Relaxed structures: amorphous SiO2/HfO2 with an oxide layer of 75% Tc and 25% Ti

Each slab has the added oxide between SiO2 below and HfO2 above. Learned potentials melted, quenched and relaxed it. DFT then relaxed only its middle, for up to 12 steps.

A slab (Hf24O121Si24Tc6Ti2), relaxed in r2SCAN:
177
Lattice="10.5 0 0 0 10.5 0 0 0 32" pbc="T T F"
O 8.882 0.385 5.197
O 0.942 1.291 5.29
O 3.593 0.827 5.424
O 0.524 9.231 5.419
O 6.196 0.616 5.509
O 0.556 6.672 5.651
Si 10.387 0.167 5.776
O 2.601 3.229 5.932
Si 7.65 1.052 6.042
Si 2.325 1.642 6.033
O 7.774 2.646 5.989
O 9.667 4.363 6.148
O 2.803 8.039 6.155
O 5.389 7.23 6.339
Si 1.197 8.036 6.272
Si 4.857 0.524 6.407
O 7.023 5.058 6.412
O 4.294 5.002 6.743
Si 0.125 5.529 6.717
Si 8.195 3.984 6.769
Si 5.708 5.776 7
Si 4.173 8.086 7.016
Si 2.924 4.26 7.147
O 4.696 9.592 7.108
O 10.269 0.291 7.387
O 1.544 5.079 7.377
O 7.701 0.554 7.594
O 2.305 1.253 7.636
O 4.858 1.587 7.665
O 9.619 6.216 7.811
O 0.794 8.129 7.869
O 8.791 8.791 8.291
Si 8.999 10.402 8.297
O 8.339 3.732 8.365
Si 3.509 1.893 8.542
O 3.883 7.493 8.51
Si 9.894 7.629 8.547
O 3.242 3.494 8.552
O 5.988 5.991 8.588
Si 4.925 6.786 9.53
O 8.809 0.381 9.827
Si 9.022 3.567 9.811
O 3.938 1.268 9.974
O 10.339 2.595 10.109
O 9.831 7.496 10.163
O 5.735 7.924 10.334
O 9.604 4.952 10.416
O 4.077 5.809 10.489
O 7.821 2.825 10.609
Si 8.033 1.245 10.971
Si 4.848 0.767 11.238
O 6.483 0.759 11.209
O 1.593 5.633 11.446
O 7.43 6.366 11.467
Si 8.873 7.205 11.456
O 3.058 3.575 11.589
Si 3.141 5.174 11.634
O 4.383 9.75 11.564
Si 0.034 2.231 11.719
Si 0.077 5.155 11.736
Si 6.581 7.771 11.71
O 8.031 8.595 11.85
O 1.475 1.55 12.033
O 9.22 1.328 12.134
O 2.429 8.197 12.219
O 4.252 1.576 12.505
O 0.04 3.703 12.486
O 9.852 6.407 12.494
Si 2.816 2.334 12.598
O 5.564 7.988 12.949
O 3.84 5.563 13.041
Tc 3.752 8.787 13.042
O 3.326 10.131 13.939
O 2.539 2.694 14.136
O 3.611 7.66 14.529
Si 3.941 6.06 14.572
O 6.141 2.948 14.873
O 5.345 5.839 15.342
O 2.769 5.317 15.416
Hf 2.413 3.5 15.898
O 0.279 3.694 15.853
O 10.113 6.444 15.919
O 8.121 4.585 16.114
O 5.484 0.537 16.222
O 7.956 1.633 16.27
Tc 6.353 2.103 16.291
Tc 9.714 4.932 16.506
O 4.14 2.895 16.607
O 5.078 8.163 16.973
Ti 5.585 6.46 17.076
Ti 4.948 9.879 17.647
O 9.333 10.223 17.716
O 6.275 2.984 17.875
O 4.329 5.589 18.006
O 2.161 3.576 18.114
O 10.011 4.863 18.239
O 7.012 6.16 18.238
Hf 4.358 3.671 18.442
O 3.744 0.434 18.489
O 6.317 9.915 18.729
O 3.387 8.481 18.923
O 1.143 0.313 19.063
Tc 9.924 0.023 19.237
O 9.672 2.087 19.346
Hf 0.677 3.515 19.442
O 3.957 2.542 20.039
O 9.966 9.002 20.029
Hf 6.987 5.902 20.158
Hf 2.985 0.788 20.306
O 5.632 4.399 20.311
O 5.075 6.959 20.409
O 8.416 0.364 20.453
O 8.445 4.47 20.515
O 2.202 6.861 20.489
Tc 3.648 7.896 20.514
O 7.471 7.967 20.515
O 1.514 2.141 20.72
Hf 6.514 9.955 20.721
O 4.417 9.641 20.923
O 6.243 1.454 21.019
Hf 8.226 2.381 20.965
O 0.989 4.636 21.003
O 1.819 9.808 21.48
Hf 5.056 3.007 21.707
O 10.155 6.669 22.019
O 9.784 2.813 22.123
Hf 8.625 8.041 22.152
O 3.552 1.498 22.299
O 3.267 4.412 22.446
Hf 9.297 4.826 22.433
Hf 1.683 6.206 22.434
O 3.374 7.741 22.412
O 7.127 3.24 22.545
O 7.594 6.24 22.501
O 9.807 9.782 22.545
Hf 1.528 3.008 22.575
O 7.157 9.485 22.616
Tc 0.978 9.84 23.003
O 1.005 1.07 23.355
O 0.666 4.675 23.402
O 1.092 8.134 23.439
O 5.03 2.869 23.829
O 5.083 6.337 23.827
O 4.954 9.844 23.917
O 8.485 4.616 24.295
O 8.484 8.024 24.263
Hf 4.056 1.088 24.38
O 8.374 1.089 24.351
O 2.605 2.858 24.418
Hf 4.064 4.645 24.436
O 2.631 6.282 24.387
Hf 4.109 8.067 24.389
O 2.544 9.883 24.352
Hf 6.971 2.844 24.66
Hf 6.97 6.348 24.659
Hf 6.971 9.845 24.663
O 6.081 1.095 25.285
O 0.056 2.835 25.316
O 6.082 4.596 25.278
O 0.055 6.341 25.319
O 6.08 8.095 25.286
O 0.055 9.839 25.328
Hf 9.493 1.093 26.032
Hf 9.494 4.594 26.019
Hf 9.493 8.094 26.028
O 3.133 1.091 26.205
O 3.135 4.595 26.204
O 3.137 8.094 26.216
Hf 1.806 2.84 26.252
Hf 1.808 6.342 26.254
Hf 1.808 9.839 26.258
O 8.279 2.843 26.379
O 8.277 6.338 26.375
O 8.276 9.839 26.385
O 0.767 1.094 27.101
O 0.768 4.589 27.092
O 0.766 8.088 27.099

A slab (Hf24O121Si24Tc6Ti2), relaxed in r2SCAN:
177
Lattice="10.5 0 0 0 10.5 0 0 0 32" pbc="T T F"
O 8.595 2.858 5.471
O 0.786 3.398 5.647
O 10.207 0.818 5.736
O 5.875 2.416 5.793
O 2.65 5.409 5.81
O 3.262 2.797 5.946
O 3.583 8.041 6.019
O 1.741 9.798 6.012
Si 10.053 2.413 6.074
O 4.184 0.282 6.232
Si 7.246 3.088 6.372
Si 2.167 3.931 6.351
O 9.866 8.601 6.43
Si 4.482 1.883 6.477
Si 0.245 10.005 6.546
O 5.073 6.066 6.584
Si 3.532 6.531 6.623
O 7.477 7.368 6.621
Si 3.209 9.513 6.607
O 7.181 4.684 6.655
Si 6.567 6.095 7.158
Si 8.673 8.107 7.454
O 10.048 2.59 7.684
O 7.49 2.323 7.782
O 2.063 4.099 7.985
O 4.572 2.184 8.066
O 2.935 6.519 8.144
O 0.291 10.341 8.136
O 3.147 9.309 8.209
O 8.343 9.506 8.248
Si 8.811 2.454 8.704
O 8.938 7.068 8.723
O 6.499 6.269 8.779
Si 2.335 5.307 9.056
Si 9.527 10.202 9.146
O 8.97 1.134 9.619
Si 4.796 1.78 9.596
O 8.975 3.71 9.646
O 4.852 0.157 9.707
Si 3.64 9.565 9.714
O 0.976 5.764 9.839
Si 7.712 6.709 9.76
O 6.1 2.547 10.212
O 3.419 5.035 10.262
O 9.946 9.365 10.416
O 3.548 2.237 10.532
O 4.184 8.234 10.489
O 2.378 10.07 10.608
O 7.304 7.956 10.699
O 7.987 5.584 10.865
Si 8.768 4.207 11.148
Si 0.574 5.912 11.423
Si 6.281 2.99 11.78
O 10.165 4.622 11.841
O 10.312 7.276 11.807
Si 3.351 5.234 11.882
Si 10.021 8.864 11.932
O 7.899 3.116 11.994
Si 4.37 8.112 12.104
Si 3.638 2.257 12.16
O 5.756 4.468 12.205
Si 2.211 10.107 12.231
O 1.941 5.926 12.262
Si 7.262 8.179 12.313
O 4.376 6.473 12.453
O 5.225 1.997 12.558
O 3.26 3.778 12.623
O 5.771 8.766 12.587
O 2.645 1.102 12.714
O 8.582 9.05 12.676
O 0.694 9.721 12.653
O 3.19 8.946 12.827
O 7.268 6.827 13.228
Ti 6.111 5.548 13.694
O 7.229 4.286 14.597
O 6.886 0.118 14.928
O 3.988 0.91 15.085
O 1.927 2.665 15.13
O 5.228 6.019 15.192
O 1.012 5.963 15.508
O 4.468 3.586 15.661
Tc 3.362 2.245 15.898
O 1.07 0.253 16.197
Tc 7.582 4.115 16.354
O 5.205 8.958 16.528
Tc 6.463 10.258 16.516
O 8.394 2.684 16.638
Ti 4.458 5.445 16.762
O 8.519 5.426 16.831
O 3.218 6.837 16.815
O 0.18 3.931 17.001
Tc 1.204 5.239 17.002
O 5.899 1.172 17.311
O 6.15 4.136 17.316
O 2.808 4.458 17.293
O 7.844 9.7 17.309
O 3.016 1.71 17.543
Tc 1.328 0.345 17.836
Hf 4.045 8.134 18.009
O 2.736 9.688 18.113
O 5.287 6.359 18.214
O 0.585 1.878 18.336
O 0.643 6.249 18.326
O 0.154 9.726 18.478
O 5.475 9.504 18.985
O 3.953 7.499 20.005
O 6.78 4.29 20.118
O 1.643 0.68 20.176
O 6.852 0.799 20.186
O 1.547 4.318 20.168
O 4.303 4.274 20.224
O 9.571 4.278 20.188
O 9.609 0.854 20.307
Hf 5.516 6.021 20.349
O 1.416 7.83 20.296
O 9.421 7.825 20.289
O 4.474 0.857 20.41
Hf 0.397 2.58 20.393
Hf 0.334 6.05 20.459
Hf 5.607 2.686 20.592
O 6.435 8.054 20.578
Hf 0.326 9.518 20.597
Tc 5.785 9.865 20.631
Hf 2.917 0.804 21.736
Hf 2.919 4.315 21.711
Hf 8.224 4.356 21.663
Hf 2.888 7.72 21.705
Hf 8.344 0.939 21.782
O 7.074 6.064 21.79
Hf 8.159 7.8 21.777
O 1.831 2.524 21.904
O 7.084 2.591 21.966
O 1.781 6.031 21.982
O 4.502 9.495 21.989
O 7.089 9.731 22.022
O 4.36 6.081 22.135
O 1.901 9.548 22.065
O 4.373 2.639 22.208
O 9.645 2.602 22.181
O 9.582 6.056 22.176
O 9.59 9.595 22.237
O 3.244 0.829 23.861
O 8.495 0.835 23.855
O 3.241 4.333 23.858
O 8.489 4.335 23.856
O 3.243 7.833 23.861
O 8.492 7.826 23.858
O 5.772 0.829 24.047
O 5.768 4.329 24.049
O 5.77 7.83 24.049
O 0.52 0.828 24.057
O 0.518 4.329 24.061
O 0.52 7.823 24.059
Hf 4.654 2.578 24.339
Hf 9.906 2.578 24.342
Hf 4.654 6.079 24.338
Hf 9.904 6.076 24.348
Hf 4.654 9.58 24.343
Hf 9.907 9.576 24.341
Hf 1.991 0.826 25.446
Hf 7.241 0.829 25.438
Hf 1.992 4.327 25.447
Hf 7.238 4.328 25.439
Hf 1.992 7.825 25.448
Hf 7.239 7.828 25.44
O 3.285 2.578 25.812
O 8.533 2.581 25.811
O 3.288 6.079 25.815
O 8.533 6.078 25.82
O 3.285 9.581 25.818
O 8.533 9.582 25.808
O 0.843 2.577 25.873
O 6.091 2.579 25.865
O 0.845 6.076 25.879
O 6.092 6.079 25.864
O 0.843 9.575 25.871
O 6.093 9.579 25.866

A slab (Hf24O121Si24Tc6Ti2), relaxed in r2SCAN:
177
Lattice="10.5 0 0 0 10.5 0 0 0 31" pbc="T T F"
O 2.804 2.815 5.034
O 8.186 3.61 5.016
O 4.209 0.537 5.245
O 5.684 2.677 5.182
O 9.304 6.249 5.272
O 7.726 0.898 5.4
O 0.268 4.088 5.356
O 0.856 7.983 5.457
Si 4.201 2.12 5.607
Si 7.235 2.443 5.69
Si 9.264 4.665 5.689
O 8.827 8.846 5.699
O 6.186 9.282 5.678
O 3.549 8.567 5.765
Si 1.425 3.113 5.926
Si 9.853 7.605 6.008
Si 4.667 9.713 6.066
Si 7.643 9.903 6.091
O 0.707 1.694 6.32
Si 2.077 8.446 6.441
O 1.689 9.894 7.045
O 4.124 2.274 7.213
O 8.797 4.752 7.244
O 7.365 2.613 7.313
O 1.978 3.761 7.311
Si 0.971 0.713 7.603
O 10.065 7.369 7.635
O 2.145 7.383 7.673
O 4.688 10.034 7.655
O 7.71 10.076 7.702
Si 2.926 2.761 8.18
Si 7.881 3.848 8.23
O 10.11 0.345 8.366
O 1.993 1.491 8.61
Si 0.854 7.152 8.638
O 6.703 4.711 8.931
Si 8.78 10.047 8.933
Si 4.657 9.955 9.284
O 8.828 3.247 9.407
O 3.638 3.486 9.383
O 1.073 5.729 9.373
O 8.336 8.522 9.434
O 5.643 8.722 9.644
O 0.739 8.25 9.817
O 3.121 9.85 9.862
O 5.261 0.76 10.14
O 8.739 0.221 10.421
Si 7.013 8.261 10.38
Si 6.519 5.194 10.487
O 7.022 6.693 10.675
Si 3.82 4.021 10.877
O 4.948 5.172 10.886
Si 8.948 3.637 10.981
Si 1.052 5.319 10.953
O 1.016 0.799 11.243
O 10.088 4.747 11.203
Si 2.341 10.331 11.238
O 7.476 4.22 11.387
O 2.334 4.418 11.367
Si 0.708 8.088 11.445
Si 4.823 1.266 11.622
O 4.493 2.837 11.739
O 7.264 9.125 11.764
Si 8.758 9.772 11.784
O 9.465 2.45 11.894
O 1.14 6.617 11.898
O 9.721 8.463 11.869
O 3.492 0.521 12.11
O 4.695 7.983 12.127
O 1.847 9.037 12.06
Si 0 1.348 12.443
O 9.414 0.21 12.925
O 5.868 1.02 12.882
O 0.915 1.885 13.643
Tc 4.725 7.889 13.816
O 6.289 7.549 14.346
O 3.648 6.562 14.372
O 4.208 9.374 14.472
Tc 5.332 1.635 14.56
O 3.622 1.794 14.719
O 2.112 4.201 14.731
O 5.982 3.152 14.756
O 8.178 4.84 15.141
Ti 1.704 2.571 15.186
O 0.237 5.972 15.432
O 1.384 0.305 15.723
O 5.952 0.67 15.767
O 10.386 3.263 15.774
Hf 2.376 5.871 15.826
O 2.117 7.988 15.869
Tc 9.586 4.797 16.037
O 8.3 7.316 16.591
Tc 1.923 9.513 16.693
O 3.802 5 16.828
O 7.864 2.267 16.883
O 2.365 2.665 16.993
O 8.734 10.215 17.029
O 5.922 8.472 17.238
O 3.351 9.938 17.427
O 6.186 5.677 17.573
Tc 6.967 7.217 17.612
O 9.278 5.03 17.699
Tc 8.613 1.147 17.889
O 1.579 5.428 17.875
O 0.715 9.122 17.884
Ti 2.912 4.003 18.038
O 10.216 1.838 18.073
O 7.33 0.941 19.184
O 7.395 7.159 19.355
O 4.366 3.806 19.513
O 1.778 3.585 19.633
O 4.543 6.965 19.598
O 4.503 0.641 19.71
O 6.964 3.785 19.745
O 9.624 0.219 19.797
O 1.679 0.333 19.806
Hf 0.499 5.383 19.773
O 10.123 7.265 19.752
O 9.792 3.75 19.895
Hf 5.84 5.512 19.948
Hf 0.464 9.151 19.982
Hf 5.763 2.118 20.078
Hf 0.54 1.976 20.161
O 2.153 8.701 20.883
O 2.107 5.687 20.983
Hf 3.278 0.208 21.147
Hf 3.541 7.319 21.238
Hf 8.543 7.33 21.25
Hf 8.29 0.228 21.343
Hf 3.131 3.78 21.285
Hf 8.37 3.823 21.294
O 7.421 8.992 21.293
O 7.299 5.678 21.395
O 7.208 1.962 21.527
O 2.064 2.049 21.562
O 9.775 1.999 21.748
O 4.588 2.228 21.727
O 4.633 5.408 21.692
O 9.831 5.526 21.686
O 9.922 9.05 21.741
O 4.478 9.073 21.778
O 3.427 0.298 23.383
O 8.678 0.291 23.384
O 3.424 3.787 23.38
O 8.675 3.795 23.383
O 3.429 7.293 23.379
O 8.677 7.291 23.385
O 0.704 0.291 23.581
O 5.957 0.292 23.575
O 0.702 3.792 23.579
O 5.953 3.79 23.577
O 0.705 7.291 23.573
O 5.955 7.293 23.581
Hf 4.838 2.04 23.867
Hf 10.09 2.041 23.867
Hf 4.842 5.541 23.863
Hf 10.089 5.542 23.868
Hf 4.843 9.043 23.865
Hf 10.091 9.04 23.868
Hf 2.177 0.291 24.969
Hf 7.426 0.291 24.967
Hf 2.176 3.79 24.967
Hf 7.423 3.79 24.967
Hf 2.177 7.29 24.962
Hf 7.427 7.291 24.971
O 3.469 2.043 25.343
O 8.718 2.044 25.338
O 3.471 5.54 25.333
O 8.72 5.543 25.343
O 3.471 9.043 25.335
O 8.721 9.041 25.341
O 1.028 2.042 25.395
O 6.277 2.041 25.394
O 1.03 5.544 25.393
O 6.278 5.541 25.392
O 1.03 9.038 25.394
O 6.279 9.045 25.395

A slab (Hf24O121Si24Tc6Ti2), relaxed in r2SCAN:
177
Lattice="10.5 0 0 0 10.5 0 0 0 31" pbc="T T F"
O 7.322 1.73 5.048
O 6.641 9.567 5.128
O 9.236 10.458 5.157
O 7.495 7.1 5.314
O 0.609 8.67 5.273
O 7.77 4.581 5.366
O 1.306 0.767 5.517
Si 7.697 0.242 5.601
O 10.034 6.24 5.579
O 4.83 7.526 5.716
O 2.22 6.694 5.774
Si 0.179 10.134 5.811
Si 6.352 8.117 5.86
O 3.028 2.708 5.987
Si 7.357 3.101 5.955
Si 8.454 5.959 5.956
O 4.219 4.967 6.076
Si 0.727 7.261 6.074
Si 3.73 6.478 6.34
O 5.844 3.1 6.572
Si 1.938 1.7 6.689
Si 4.263 3.494 6.743
O 8.655 2.882 6.883
O 7.672 0.173 7.235
O 6.643 8.289 7.443
O 0.143 10.117 7.442
O 0.671 2.4 7.49
O 8.443 6.073 7.589
O 0.541 7.594 7.674
O 2.887 0.908 7.775
O 3.634 6.554 7.938
Si 9.725 2.888 8.071
Si 7.491 9.409 8.243
O 3.903 3.24 8.335
Si 0.024 8.908 8.522
O 10.012 4.357 8.705
O 8.912 8.83 8.729
Si 8.937 5.514 9.003
Si 3.492 1.743 9.076
O 9.137 1.964 9.254
Si 3.725 6.996 9.517
O 6.667 9.738 9.55
O 4.853 1.238 9.849
O 0.686 9.645 9.767
O 9.65 6.679 9.853
O 5.142 7.732 9.942
O 7.756 4.941 9.986
O 2.432 7.881 10.019
O 2.237 1.454 10.164
O 3.659 5.721 10.537
Si 6.275 8.631 10.706
Si 1.176 0.344 10.782
Si 8.935 1.828 10.857
Si 5.826 0.827 11.134
O 7.419 1.237 11.089
O 7.712 7.989 11.217
O 10.283 1.016 11.332
Si 9.181 7.208 11.321
Si 1.691 8.207 11.491
O 8.936 3.26 11.626
Si 8.038 4.603 11.578
O 5.654 9.776 11.692
O 0.075 7.919 11.776
O 1.913 9.809 11.835
Si 3.719 6.125 12.119
O 8.853 5.874 12.203
O 5.177 1.708 12.375
O 6.665 4.41 12.4
O 5.238 6.722 12.513
O 2.534 7.18 12.466
O 4.017 4.764 13.006
Si 5.592 5.267 13.257
O 2.455 1.951 13.366
Tc 4.031 1.564 13.814
O 9.407 9.923 13.954
O 0.972 5.022 14.155
O 4.058 10.486 14.389
O 10.115 2.667 14.63
O 6.018 5.43 14.783
O 1.03 8.289 14.904
O 4.541 2.583 15.051
Tc 0.335 4.013 15.339
O 3.61 7.088 15.339
Tc 9.134 9.97 15.597
O 7.841 0.729 15.811
Tc 2.09 7.735 16.098
O 8.716 8.321 16.11
O 9.528 4.947 16.229
Hf 5.377 6.626 16.249
O 0.018 0.03 16.381
O 1.559 3.5 16.354
O 6.06 8.458 16.686
O 7.011 3.347 16.935
O 1.278 6.596 17.069
O 2.531 9.021 17.076
O 7.32 6.282 17.294
Ti 8.162 4.578 17.408
Hf 7.729 1.589 17.725
Ti 7.464 8.199 17.716
O 4.394 6.12 17.817
O 9.274 2.82 17.874
O 8.297 9.954 18.046
O 4.25 2.421 18.387
O 5.495 10.172 18.639
O 6.504 2.188 19.31
O 3.049 0.439 19.354
O 8.592 4.819 19.376
O 6.233 7.672 19.36
O 8.693 7.955 19.472
O 0.512 1.107 19.611
O 5.872 4.55 19.586
O 8.609 1.194 19.67
O 0.632 4.638 19.684
Hf 4.612 6.375 19.73
O 0.636 8.139 19.678
O 3.65 8.311 19.712
Hf 9.883 2.882 19.844
O 3.553 4.526 19.774
Hf 9.659 9.858 19.792
Tc 4.692 3.021 19.86
Tc 4.392 9.982 19.903
Hf 9.947 6.39 19.987
O 4.978 1.172 20.701
Hf 1.83 1.014 21.129
Hf 7.135 1.301 21.092
O 3.129 2.694 21.052
Hf 1.996 4.58 21.146
Hf 7.248 4.682 21.127
Hf 7.212 8.008 21.075
O 3.036 6.401 21.17
Hf 1.981 8.153 21.168
O 8.147 9.861 21.183
O 8.404 2.986 21.327
O 8.447 6.356 21.419
O 5.593 9.539 21.382
O 0.649 2.852 21.585
O 5.846 3.1 21.611
O 5.834 6.346 21.554
O 0.588 6.365 21.63
O 0.418 9.895 21.572
O 2.992 9.883 21.561
O 6.908 1.121 23.241
O 1.658 4.619 23.248
O 6.906 4.624 23.241
O 1.66 8.125 23.247
O 6.908 8.12 23.239
O 1.659 1.121 23.252
O 4.381 1.125 23.434
O 9.633 1.122 23.441
O 4.377 4.622 23.433
O 9.632 4.623 23.441
O 4.382 8.123 23.441
O 9.63 8.125 23.436
Hf 0.249 2.873 23.733
Hf 5.497 2.874 23.721
Hf 0.245 6.375 23.726
Hf 5.494 6.372 23.723
Hf 0.249 9.872 23.732
Hf 5.497 9.874 23.721
Hf 2.915 1.121 24.832
Hf 8.161 1.121 24.827
Hf 2.911 4.62 24.831
Hf 8.158 4.622 24.828
Hf 2.911 8.122 24.832
Hf 8.158 8.122 24.826
O 1.616 2.873 25.209
O 4.06 2.872 25.25
O 6.865 2.875 25.194
O 1.613 6.376 25.199
O 6.861 6.373 25.198
O 1.619 9.871 25.207
O 6.865 9.873 25.195
O 9.306 2.872 25.254
O 4.055 6.368 25.252
O 9.303 6.375 25.25
O 4.061 9.875 25.25
O 9.307 9.87 25.254

A slab (Hf24O121Si24Tc6Ti2), relaxed in r2SCAN:
177
Lattice="10.5 0 0 0 10.5 0 0 0 32" pbc="T T F"
O 2.17 0.05 5.526
O 9.89 1.242 5.486
O 4.675 0.869 5.552
O 7.197 1.579 5.729
O 4.207 8.718 5.888
O 5.341 3.475 6.007
Si 0.76 0.581 6.179
Si 3.661 10.243 6.156
Si 5.706 1.906 6.271
O 4.379 6.017 6.266
O 2.787 3.875 6.368
Si 8.631 1.666 6.479
Si 4.265 4.461 6.721
Si 4.683 7.5 6.878
O 0.191 9.733 6.886
O 0.354 4.46 7.037
O 1.183 1.843 7.104
O 8.65 3.185 7.068
O 6.298 7.531 7.14
Si 1.56 3.396 7.316
O 8.454 5.859 7.443
O 8.646 0.603 7.721
Si 9.352 4.511 7.672
O 3.704 10.429 7.781
O 5.608 1.663 7.888
Si 7.62 7.162 8.027
O 8.622 8.437 8.024
Si 9.533 9.768 8.028
O 3.813 7.754 8.234
O 4.452 4.374 8.345
Si 4.726 0.668 8.812
O 2.054 3.38 8.861
O 9.582 4.357 9.268
Si 3.255 4.304 9.427
O 2.576 5.767 9.5
O 7.13 6.841 9.531
O 5.623 10.028 9.545
O 10.187 10.032 9.482
Si 3.32 7.19 9.655
O 3.792 1.356 9.93
O 0.075 6.658 10.261
O 2.252 8.124 10.433
O 4.617 6.913 10.547
Si 10.119 5.133 10.594
O 3.963 3.883 10.791
Si 6.191 6.942 10.846
Si 0.051 10.351 11.027
O 1.583 0.401 11.124
Si 5.769 9.874 11.168
Si 3.142 0.772 11.312
Si 0.941 7.604 11.273
O 7.759 3.04 11.475
O 0.79 4.386 11.489
O 6.386 8.414 11.541
O 6.814 0.524 11.579
O 9.436 0.865 11.678
O 8.965 5.333 11.696
O 6.458 5.595 11.707
O 0.104 8.897 11.764
O 4.251 10.136 11.776
Si 7.985 1.516 12.08
Si 7.642 4.557 12.129
Si 3.816 3.432 12.319
O 3.13 1.973 12.401
O 1.385 6.689 12.552
Si 1.417 5.087 12.839
O 5.255 3.289 13.038
O 2.938 4.562 13.056
O 7.644 1.723 13.668
O 7.53 4.37 13.746
O 0.705 4.685 14.245
Ti 6.509 2.992 14.273
O 9.053 7.561 14.604
O 5.315 1.269 14.846
O 10.101 1.461 14.945
O 2.627 1.354 15.659
O 5.45 3.917 15.82
Si 1.01 4.78 15.834
O 2.739 4.797 15.948
O 6.876 8.642 15.865
Tc 8.097 7.484 15.988
Tc 4.23 0.782 16.078
O 7.411 5.936 16.119
Ti 0.652 1.475 16.167
O 4.253 9.623 16.164
O 0.468 6.093 16.501
O 4.77 6.588 16.454
Tc 4.359 4.994 16.645
O 0.701 3.421 16.676
O 0.67 10.06 16.759
O 4.801 1.582 17.505
O 9.022 7.775 17.506
O 7.455 2.997 17.881
O 0.268 1.376 18.18
O 4.334 4.635 18.311
O 2.796 10.457 18.282
O 9.395 4.718 18.39
Hf 10.472 6.639 18.448
Tc 1.168 10.134 18.482
O 1.059 8.392 18.725
O 6.832 10.462 18.659
O 2.574 2.727 18.872
O 1.468 5.245 18.89
Hf 0.692 3.278 18.961
Tc 7.942 3.952 19.169
O 6.894 5.357 19.173
Hf 4.369 2.172 19.545
O 6.548 7.924 19.803
O 9.291 2.879 20.045
Tc 7.263 9.519 19.985
O 6.263 2.879 20.078
O 8.954 9.48 20.088
O 0.936 0.111 20.242
O 9.683 6.635 20.211
O 4.264 0.474 20.368
Hf 2.691 5.215 20.532
O 4.38 6.407 20.882
O 1.212 3.591 21.012
O 3.904 3.376 21.158
O 7.866 4.557 21.213
Hf 6.571 6.277 21.224
O 1.741 6.777 21.256
O 6.6 10.21 21.418
Hf 6.299 3.174 22.097
Hf 9.552 3.273 22.137
Hf 9.87 6.936 22.129
O 7.917 7.279 22.121
O 2.75 9.126 22.166
Hf 4.496 10.349 22.248
Hf 1.178 10.373 22.224
O 7.961 2.244 22.439
O 2.776 1.137 22.522
Hf 3.409 7.199 22.484
Hf 2.473 3.124 22.654
O 2.804 5.106 22.69
O 5.823 5.076 22.747
O 0.348 1.783 22.778
O 10.293 5.068 22.815
O 5.117 8.426 22.766
O 0.163 8.694 22.779
O 5.336 1.607 22.868
O 9.301 3.336 24.447
O 9.295 6.846 24.448
O 9.292 10.347 24.445
O 4.05 3.343 24.451
O 4.043 6.852 24.455
O 4.041 10.35 24.452
O 1.329 3.344 24.639
O 6.578 3.345 24.639
O 1.321 6.846 24.646
O 6.57 6.847 24.649
O 1.319 10.347 24.646
O 6.569 10.345 24.647
Hf 0.207 1.596 24.931
Hf 5.457 1.597 24.934
Hf 0.212 5.092 24.93
Hf 5.461 5.094 24.935
Hf 0.206 8.597 24.932
Hf 5.455 8.598 24.94
Hf 2.794 3.344 26.033
Hf 8.046 3.341 26.03
Hf 2.792 6.846 26.037
Hf 8.045 6.844 26.032
Hf 2.79 10.347 26.036
Hf 8.042 10.345 26.032
O 4.085 1.597 26.408
O 9.335 1.591 26.405
O 4.089 5.095 26.404
O 9.34 5.091 26.398
O 4.084 8.602 26.412
O 9.336 8.596 26.402
O 1.643 1.6 26.461
O 6.895 1.598 26.46
O 1.649 5.094 26.459
O 6.901 5.092 26.46
O 1.643 8.597 26.459
O 6.896 8.595 26.462
